Relaxed surfaces of TiCu3Te4 (P-43m)

Miller indices refer to the conventional cell with roughly a = 5.9 Å. A slab's termination, or an adsorbate's site, needn't be the most stable one. Unless it was free, the lattice is the bulk crystal's, which may come from another functional.

A (100) slab (6 Cu, 8 Te and 2 Ti atoms), relaxed in r2SCAN+rVV10 with the first 9 atoms held:
16
Lattice="5.859 0 0 0 5.859 0 0 0 25.0153" pbc="T T F"
Cu 0 0 6.44
Te 4.291 1.568 7.475
Te 1.568 4.291 7.475
Ti 0 0 9.03
Cu 2.93 0 9.03
Cu 0 2.93 9.03
Te 1.527 1.527 10.556
Te 4.332 4.332 10.556
Cu 0 0 11.959
Te 4.336 1.523 13.377
Te 1.523 4.336 13.377
Ti 0 0 14.904
Cu 2.93 0 14.925
Cu 0 2.93 14.925
Te 1.497 1.497 16.419
Te 4.362 4.362 16.419

A (100) slab with CO added as an adsorbate (1 C, 6 Cu, 1 O, 8 Te and 2 Ti atoms), relaxed in r2SCAN+rVV10 with the first 10 atoms held:
18
Lattice="5.859 0 0 0 5.859 0 0 0 25.0153" pbc="T T F"
Te 1.497 1.497 6.112
Te 4.362 4.362 6.112
Ti 0 0 7.627
Cu 2.93 0 7.603
Cu 0 2.93 7.603
Te 4.332 1.527 9.154
Te 1.527 4.332 9.154
Cu 0 0 10.556
Te 1.527 1.527 11.959
Te 4.332 4.332 11.959
Cu 2.933 0 13.486
Cu 0.001 2.934 13.486
Ti 5.854 5.854 13.484
Te 4.339 1.535 15.032
Te 1.535 4.339 15.032
Cu 0.256 0.257 16.255
C 0.634 0.642 17.981
O 0.9 0.918 19.051
